Relaxed surfaces of Nb3Ni (Pm-3n)

Miller indices refer to the conventional cell with roughly a = 5.1 Å. A slab's termination, or an adsorbate's site, needn't be the most stable one. Unless it was free, the lattice is the bulk crystal's, which may come from another functional.

A (100) slab (12 Nb and 4 Ni atoms), relaxed in RPBE with the first 9 atoms held:
16
Lattice="5.121 0 0 0 5.121 0 0 0 23.7418" pbc="T T F"
Nb 0 2.561 6.256
Ni 0 0 7.4
Nb 2.561 1.316 7.491
Nb 2.561 3.805 7.491
Nb 0 2.561 8.701
Nb 1.28 0 9.981
Nb 3.841 0 9.981
Ni 2.561 2.561 9.981
Nb 0 2.561 11.261
Ni 0 0 12.515
Nb 2.561 1.275 12.498
Nb 2.561 3.846 12.498
Nb 0 2.561 13.982
Ni 2.561 2.561 14.831
Nb 1.246 0 14.924
Nb 3.875 0 14.924

A (100) slab with CO added as an adsorbate (1 C, 12 Nb, 4 Ni and 1 O atoms), relaxed in RPBE with the first 11 atoms held:
18
Lattice="5.121 0 0 0 5.121 0 0 0 23.7418" pbc="T T F"
Nb 1.245 0 6.288
Nb 3.876 0 6.288
Ni 2.561 2.561 6.377
Nb 0 2.561 7.241
Ni 0 0 8.701
Nb 2.561 1.28 8.701
Nb 2.561 3.841 8.701
Nb 0 2.561 9.981
Nb 1.28 0 11.261
Nb 3.841 0 11.261
Ni 2.561 2.561 11.261
Nb 0.08 2.547 12.593
Ni 4.994 0.054 13.698
Nb 2.596 3.828 13.676
Nb 2.585 1.268 14.011
Nb 0.366 2.895 15.124
C 1.127 4.932 15.165
O 1.39 1.004 15.818

A (100) slab with CO added as an adsorbate (1 C, 12 Nb, 4 Ni and 1 O atoms), relaxed in RPBE with the first 11 atoms held:
18
Lattice="5.121 0 0 0 5.121 0 0 0 23.7418" pbc="T T F"
Nb 1.245 0 6.288
Nb 3.876 0 6.288
Ni 2.561 2.561 6.377
Nb 0 2.561 7.241
Ni 0 0 8.701
Nb 2.561 1.28 8.701
Nb 2.561 3.841 8.701
Nb 0 2.561 9.981
Nb 1.28 0 11.261
Nb 3.841 0 11.261
Ni 2.561 2.561 11.261
Nb 5.12 2.559 12.546
Ni 0 5.118 13.698
Nb 2.554 1.282 13.799
Nb 2.554 3.84 13.797
Nb 0.139 2.565 15.162
C 2.022 2.562 15.684
O 3.321 2.559 15.899

A (100) slab (12 Nb and 4 Ni atoms), relaxed in RPBE with the first 11 atoms held:
16
Lattice="5.121 0 0 0 5.121 0 0 0 23.7418" pbc="T T F"
Nb 1.245 0 6.288
Nb 3.876 0 6.288
Ni 2.561 2.561 6.377
Nb 0 2.561 7.241
Ni 0 0 8.701
Nb 2.561 1.28 8.701
Nb 2.561 3.841 8.701
Nb 0 2.561 9.981
Nb 1.28 0 11.261
Nb 3.841 0 11.261
Ni 2.561 2.561 11.261
Nb 0.001 2.559 12.565
Nb 2.562 1.309 13.75
Nb 2.561 3.806 13.745
Ni 0 5.117 13.845
Nb 0.001 2.572 15
